Relaxed structures: P63/mmc Sr(10-11) on Fm-3m ZrC(100)

4 cells of Sr(10-11) on 12 of ZrC(100), with [01-1-1] along [011]; the film is strained by +0.5% and −3.5% in the plane and +0.8% along its normal. The learned potential PET-MAD placed the film on the substrate, for up to three pairs of terminations. DFT then relaxed up to 6 Å on each side of the interface, with the rest of the substrate held and the rest of the film rigid, and the same atoms of each slab alone.

The interface (C60Sr32Zr60), relaxed in r2SCAN+rVV10:
152
Lattice="9.9815 0 0 0 13.3087 0 0 0 35.84" pbc="T T F"
C 1.662 1.66 6.782
C 4.989 1.66 6.782
C 8.316 1.66 6.782
C 1.662 4.988 6.782
C 4.989 4.988 6.782
C 8.316 4.988 6.782
C 1.662 8.315 6.782
C 4.989 8.315 6.782
C 8.316 8.315 6.782
C 1.662 11.642 6.782
C 4.989 11.642 6.782
C 8.316 11.642 6.782
Zr 3.324 -0.001 6.858
Zr 6.652 -0.001 6.858
Zr 9.979 -0.001 6.858
Zr 3.324 3.326 6.858
Zr 6.652 3.326 6.858
Zr 9.979 3.326 6.858
Zr 3.324 6.654 6.858
Zr 6.652 6.654 6.858
Zr 9.979 6.654 6.858
Zr 3.324 9.981 6.858
Zr 6.652 9.981 6.858
Zr 9.979 9.981 6.858
C 3.324 3.325 9.113
C 6.651 3.325 9.113
C 9.978 3.325 9.113
C 3.324 6.653 9.113
C 6.651 6.653 9.113
C 9.978 6.653 9.113
C 3.324 9.98 9.113
C 6.651 9.98 9.113
C 9.978 9.98 9.113
C 3.324 13.307 9.113
C 6.651 13.307 9.113
C 9.978 13.307 9.113
Zr 1.662 1.665 9.15
Zr 4.989 1.665 9.15
Zr 8.316 1.665 9.15
Zr 1.662 4.992 9.15
Zr 4.989 4.992 9.15
Zr 8.316 4.992 9.15
Zr 1.662 8.319 9.15
Zr 4.989 8.319 9.15
Zr 8.316 8.319 9.15
Zr 1.662 11.646 9.15
Zr 4.989 11.646 9.15
Zr 8.316 11.646 9.15
Zr 0 0 11.471
Zr 3.327 0 11.471
Zr 6.654 0 11.471
C 1.664 1.664 11.471
C 4.991 1.664 11.471
C 8.318 1.664 11.471
Zr 0 3.327 11.471
Zr 3.327 3.327 11.471
Zr 6.654 3.327 11.471
C 1.664 4.991 11.471
C 4.991 4.991 11.471
C 8.318 4.991 11.471
Zr 0 6.654 11.471
Zr 3.327 6.654 11.471
Zr 6.654 6.654 11.471
C 1.664 8.318 11.471
C 4.991 8.318 11.471
C 8.318 8.318 11.471
Zr 0 9.982 11.471
Zr 3.327 9.982 11.471
Zr 6.654 9.982 11.471
C 1.664 11.645 11.471
C 4.991 11.645 11.471
C 8.318 11.645 11.471
Zr 1.673 1.663 13.789
Zr 4.994 1.665 13.792
Zr 8.315 1.662 13.789
C 0.004 3.324 13.847
Zr 1.665 4.993 13.789
Zr 4.989 4.989 13.792
Zr 8.319 4.994 13.79
Zr 1.656 8.32 13.791
Zr 4.992 8.317 13.787
Zr 8.318 8.32 13.792
C 3.324 9.979 13.849
Zr 1.662 11.645 13.789
Zr 4.992 11.649 13.79
Zr 8.32 11.645 13.791
C 0.002 0.002 13.852
C 3.334 0.004 13.859
C 6.654 -0.001 13.861
C 3.333 3.325 13.863
C 6.653 3.331 13.861
C 3.323 6.659 13.854
C 6.654 6.65 13.857
C 9.979 6.659 13.861
C 6.657 9.985 13.857
C 9.976 9.98 13.863
Zr 0.009 0.009 16.049
Zr 0.013 3.313 16.031
Zr 3.316 6.669 16.049
Zr 3.318 9.973 16.041
Zr 3.332 3.332 16.077
Zr 6.663 3.341 16.067
Zr 6.644 6.639 16.057
Zr 9.98 6.657 16.073
Zr 6.647 9.991 16.056
Zr 9.976 9.989 16.081
Zr 3.333 13.303 16.067
Zr 6.663 13.302 16.073
C 1.666 1.659 16.229
C 8.304 1.667 16.212
C 1.661 4.989 16.212
C 4.97 5.004 16.247
C 8.338 4.981 16.234
C 1.662 8.324 16.246
C 5.009 8.319 16.21
C 1.667 11.646 16.196
C 4.976 11.634 16.229
C 5.009 1.664 16.292
C 8.301 8.316 16.27
C 8.334 11.658 16.257
Sr 1.841 1.632 18.894
Sr 8.979 4.74 18.87
Sr 7.307 8.258 18.905
Sr 4.572 11.396 18.883
Sr 6.06 1.73 19.015
Sr 4.366 5.257 18.964
Sr 1.517 8.425 18.965
Sr 8.791 11.905 18.992
Sr 9.301 1.804 22.142
Sr 4.453 8.467 22.122
Sr 1.916 11.826 22.085
Sr 6.907 5.176 22.223
Sr 1.267 5.673 22.383
Sr 3.761 2.39 22.529
Sr 8.799 9.054 22.53
Sr 6.234 12.328 22.511
Sr 6.831 2.305 25.433
Sr 4.335 5.633 25.433
Sr 1.84 8.96 25.433
Sr 9.326 12.287 25.433
Sr 1.042 2.964 25.883
Sr 8.528 6.292 25.883
Sr 6.033 9.619 25.883
Sr 3.537 12.946 25.883
Sr 4.154 2.862 28.692
Sr 1.659 6.189 28.692
Sr 9.145 9.516 28.692
Sr 6.649 12.843 28.692
Sr 0.916 0.152 29.101
Sr 8.402 3.479 29.101
Sr 5.907 6.806 29.101
Sr 3.411 10.133 29.101

The strained slab of P63/mmc Sr(10-11) alone (Sr32), relaxed in r2SCAN+rVV10:
32
Lattice="9.9815 0 0 0 13.3087 0 0 0 24" pbc="T T F"
Sr 2.057 1.349 6.896
Sr 9.559 4.689 6.908
Sr 7.055 8.009 6.902
Sr 4.568 11.346 6.904
Sr 6.38 1.911 7.291
Sr 3.879 5.228 7.31
Sr 1.392 8.566 7.301
Sr 8.864 11.881 7.299
Sr 9.436 1.819 10.133
Sr 6.944 5.147 10.133
Sr 4.451 8.475 10.138
Sr 1.951 11.8 10.134
Sr 3.716 2.409 10.553
Sr 1.222 5.739 10.564
Sr 8.709 9.065 10.557
Sr 6.214 12.393 10.558
Sr 6.838 2.313 13.436
Sr 4.342 5.641 13.436
Sr 1.847 8.968 13.436
Sr 9.333 12.295 13.436
Sr 1.049 2.972 13.886
Sr 8.535 6.3 13.886
Sr 6.039 9.627 13.886
Sr 3.544 12.954 13.886
Sr 4.161 2.87 16.695
Sr 1.665 6.197 16.695
Sr 9.152 9.524 16.695
Sr 6.656 12.851 16.695
Sr 0.922 0.16 17.104
Sr 8.409 3.487 17.104
Sr 5.913 6.814 17.104
Sr 3.418 10.141 17.104
